Relaxed structures: Zn0.3125Cd0.6875Se/Hg0.125Zn0.25Cd0.3125Mg0.3125Se on InP(001)

Each layer is strained to the substrate's lattice, and an alloy is one quasirandom cell.

Bulk Hg0.125Zn0.25Cd0.3125Mg0.3125Se, strained in its (001) plane (5 Cd, 2 Hg, 5 Mg, 16 Se and 4 Zn atoms), relaxed in r2SCAN+rVV10:
32
Lattice="8.3226 0 0 0 8.3226 0 0 0 12.0535" pbc="T T T"
Cd 4.122 4.155 0.75
Zn 0.027 8.303 0.727
Zn 4.14 8.305 0.744
Mg 0.007 4.161 0.753
Se 6.244 8.312 2.033
Se 2.086 8.202 2.136
Se 6.275 4.156 2.241
Se 2.027 4.303 2.335
Hg 2.102 2.025 3.691
Cd 6.218 2.001 3.727
Zn 2.106 6.315 3.745
Cd 6.226 6.305 3.746
Se 0.116 6.346 5.185
Se 8.314 2.033 5.296
Se 4.057 6.367 5.261
Se 4.163 1.968 5.365
Mg 0.038 0 6.792
Hg 0.02 4.225 6.774
Cd 4.139 4.194 6.776
Zn 4.132 8.304 6.796
Se 6.189 0.033 8.167
Se 2.14 8.321 8.248
Se 6.228 4.099 8.391
Se 2.098 4.164 8.448
Mg 2.081 2.02 9.823
Mg 2.082 6.301 9.815
Cd 6.247 6.302 9.819
Mg 6.242 1.983 9.852
Se 4.144 1.957 11.337
Se 4.11 6.348 11.345
Se 0.018 2.005 11.365
Se 0.056 6.297 11.373

A superlattice of the two layers (23 Cd, 3 Hg, 6 Mg, 48 Se and 16 Zn atoms), relaxed in r2SCAN:
96
Lattice="8.3226 0 0 0 8.3226 0 0 0 36.3261" pbc="T T T"
Zn 4.169 0.015 0.704
Zn 8.306 0.013 0.724
Cd 4.175 4.205 0.659
Zn 8.3 4.185 0.706
Se 2.085 0.009 2.027
Se 6.232 0.073 2.115
Se 1.976 4.191 2.103
Se 6.335 4.098 2.194
Zn 6.263 2.062 3.606
Cd 2.075 2.076 3.655
Cd 2.063 6.286 3.676
Cd 6.252 6.271 3.715
Se 4.283 2.084 5.107
Se 8.209 2.07 5.129
Se 0.019 6.242 5.318
Se 4.135 6.244 5.293
Cd 0.013 0.059 6.833
Cd 4.138 0.065 6.827
Cd 0.018 4.091 6.839
Cd 4.141 4.099 6.831
Se 6.242 0.004 8.404
Se 6.239 4.156 8.419
Se 2.067 0.113 8.495
Se 2.08 4.028 8.515
Zn 2.056 2.056 10.004
Cd 6.268 2.071 10.016
Cd 2.056 6.24 10
Cd 6.272 6.248 10.004
Se 4.055 1.977 11.444
Se 0.107 2.086 11.537
Se 4.175 6.325 11.585
Se 8.313 6.215 11.677
Zn 0.008 0.033 12.935
Zn 4.175 0.035 12.943
Zn 0.005 4.105 12.995
Cd 4.18 4.101 13.005
Se 2.083 0.013 14.259
Se 6.26 0.128 14.319
Se 1.974 4.141 14.438
Se 6.368 4.004 14.499
Cd 2.044 6.304 15.92
Cd 6.294 6.287 15.85
Cd 2.053 2.009 15.973
Zn 6.29 1.997 15.953
Se 4.274 1.958 17.405
Se 4.186 6.328 17.437
Se 8.227 1.993 17.514
Se 8.311 6.281 17.557
Cd 4.173 4.14 18.91
Zn 4.184 8.297 18.886
Zn 8.317 8.297 18.943
Mg 0.002 4.14 18.963
Se 2.108 8.216 20.285
Se 6.23 8.31 20.267
Se 6.285 4.151 20.465
Se 2.06 4.289 20.491
Hg 2.106 2.021 21.888
Zn 2.11 6.315 21.907
Cd 6.216 2.003 21.963
Cd 6.221 6.298 21.973
Se 0.132 6.342 23.389
Se 0.006 2.022 23.516
Se 4.039 6.368 23.472
Se 4.151 1.973 23.589
Hg 0.032 4.222 25
Cd 4.124 4.201 25.006
Mg 0.032 8.308 25.017
Zn 4.124 8.306 25.02
Se 6.183 0.041 26.399
Se 2.132 0.002 26.482
Se 6.225 4.111 26.614
Se 2.098 4.167 26.698
Mg 2.084 2.015 28.074
Mg 6.23 2.001 28.085
Mg 2.086 6.314 28.056
Cd 6.237 6.309 28.064
Se 0.012 2.01 29.592
Se 4.141 1.964 29.597
Se 0.058 6.305 29.604
Se 4.101 6.355 29.606
Mg 0.027 4.165 31.032
Zn 0.025 8.311 31.024
Cd 4.113 4.163 31.084
Zn 4.128 8.31 31.073
Se 6.257 8.318 32.339
Se 6.304 4.17 32.526
Se 2.051 8.211 32.469
Se 2 4.32 32.661
Hg 2.026 2.039 34.028
Cd 6.282 2.018 34.023
Zn 2.026 6.328 34.108
Cd 6.275 6.311 34.054
Se 4.067 6.398 35.507
Se 4.179 1.978 35.59
Se 0.07 6.282 35.644
Se 8.292 2.086 35.724
